Relaxed crystal structures

Sr3Al2O6 (I4/mmm), relaxed in r2SCAN+rVV10:
{"group": "I4/mmm", "cell": {"a": 3.74, "c": 20.093}, "sites": [["Sr", "2a", 0, 0, 0], ["Sr", "4e", 0, 0, 0.1827], ["Al", "4e", 0, 0, 0.3961], ["O", "4e", 0, 0, 0.3068], ["O", "8g", 0, 0.5, 0.0857]]}

Sr3Al2O6 (P21/c), relaxed in r2SCAN+rVV10:
{"group": "P2_1/n", "cell": {"a": 8.151, "b": 10.87, "c": 8.227, "beta": 96.44}, "sites": [["Sr", "4e", 0.9164, 0.3605, 0.0533], ["Sr", "4e", 0.3863, 0.4099, 0.1501], ["Sr", "4e", 0.2833, 0.0857, 0.065], ["Al", "4e", 0.5761, 0.2323, 0.8853], ["Al", "4e", 0.6619, 0.2098, 0.3038], ["O", "4e", 0.3623, 0.2295, 0.8215], ["O", "4e", 0.5712, 0.2092, 0.0984], ["O", "4e", 0.6697, 0.3701, 0.8361], ["O", "4e", 0.6529, 0.1045, 0.7933], ["O", "4e", 0.5467, 0.3198, 0.4019], ["O", "4e", 0.6621, 0.0728, 0.4121]]}

BiAlTeO6 (P312), relaxed in r2SCAN+rVV10:
{"group": "P312", "cell": {"a": 5.069, "c": 4.992}, "sites": [["Bi", "1a", 0, 0, 0], ["Al", "1d", "1/3", "2/3", 0.5], ["Te", "1f", "2/3", "1/3", 0.5], ["O", "6l", 0.0026, 0.3753, 0.2881]]}

TiGeO4 (Cmmm), relaxed in r2SCAN+rVV10:
{"group": "Cmmm", "cell": {"a": 6.366, "b": 6.402, "c": 2.892}, "sites": [["Ti", "2a", 0, 0, 0], ["Ge", "2c", 0.5, 0, 0.5], ["O", "4h", 0.2005, 0, 0.5], ["O", "4i", 0, 0.3095, 0]]}

LiGeSbTe3 (P3m1), relaxed in r2SCAN+rVV10:
{"group": "P3m1", "cell": {"a": 4.252, "c": 10.596}, "sites": [["Li", "1a", 0, 0, 0], ["Ge", "1b", "1/3", "2/3", 0.3136], ["Sb", "1c", "2/3", "1/3", 0.6677], ["Te", "1a", 0, 0, 0.4973], ["Te", "1b", "1/3", "2/3", 0.8433], ["Te", "1c", "2/3", "1/3", 0.1713]]}

LiGeSbTe3 (Imm2), relaxed in r2SCAN+rVV10:
{"group": "Imm2", "cell": {"a": 4.258, "b": 5.99, "c": 12.906}, "sites": [["Li", "2a", 0, 0, 0], ["Ge", "2a", 0, 0, 0.3286], ["Sb", "2a", 0, 0, 0.6664], ["Te", "2b", 0, 0.5, -0.0012], ["Te", "2b", 0, 0.5, 0.3375], ["Te", "2b", 0, 0.5, 0.6728]]}
